Relaxed crystal structures

Li2ZnO2 (Pbcn), relaxed in r2SCAN:
{"group": "Pbcn", "cell": {"a": 7.164, "b": 5.029, "c": 5.25}, "sites": [["O", "8d", 0.1163, 0.7579, 0.0278], ["Li", "8d", 0.853, 0.5975, 0.1057], ["Zn", "4c", 0, 0.0458, 0.25]]}

Li2ZnO2 (Pna21), relaxed in r2SCAN:
{"group": "Pna2_1", "cell": {"a": 5.104, "b": 5.057, "c": 7.204}, "sites": [["Zn", "4a", 0.105, 0.3663, 0.856], ["Li", "4a", 0.8937, 0.1375, 0.1578], ["Li", "4a", 0.2404, 0.7941, 0.0089], ["O", "4a", 0.0227, 0.502, 0.1177], ["O", "4a", 0.9716, 1.0047, 0.8889]]}

Li2ZnO2 (Pc), relaxed in r2SCAN:
{"group": "Pn", "cell": {"a": 5.032, "b": 5.112, "c": 7.251, "beta": 89.91}, "sites": [["Zn", "2a", 0.608, 0.8608, 0.855], ["Zn", "2a", 0.9632, 0.4926, 0.008], ["Li", "2a", 0.0488, -0.0051, 0.0016], ["Li", "2a", 0.6068, 0.1418, 0.1548], ["Li", "2a", 0.3994, 0.6401, 0.1543], ["Li", "2a", 0.3946, 0.3522, 0.8537], ["O", "2a", 0.7553, 0.7745, 0.113], ["O", "2a", 0.7518, 0.2237, 0.8837], ["O", "2a", 0.2484, 0.7201, 0.8844], ["O", "2a", 0.246, 0.272, 0.1201]]}

Li2ZnO2 (P21/c), relaxed in r2SCAN:
{"group": "P2_1/n", "cell": {"a": 5.037, "b": 5.077, "c": 7.273, "beta": 90.3}, "sites": [["Zn", "4e", 0.6114, 0.1107, 0.8479], ["Li", "4e", 0.6168, 0.3975, 0.1516], ["Li", "4e", 0.0429, 0.2532, -0.0038], ["O", "4e", 0.749, 0.0242, 0.1103], ["O", "4e", 0.7483, 0.4759, 0.8827]]}

Li2MgO2 (P21/c), relaxed in r2SCAN:
{"group": "P2_1/n", "cell": {"a": 5.044, "b": 5.075, "c": 7.292, "beta": 90.45}, "sites": [["Mg", "4e", 0.6133, 0.1148, 0.8505], ["Li", "4e", 0.6219, 0.399, 0.1524], ["Li", "4e", 0.0459, 0.2573, -0.0074], ["O", "4e", 0.746, 0.0268, 0.1085], ["O", "4e", 0.7483, 0.4795, 0.88]]}
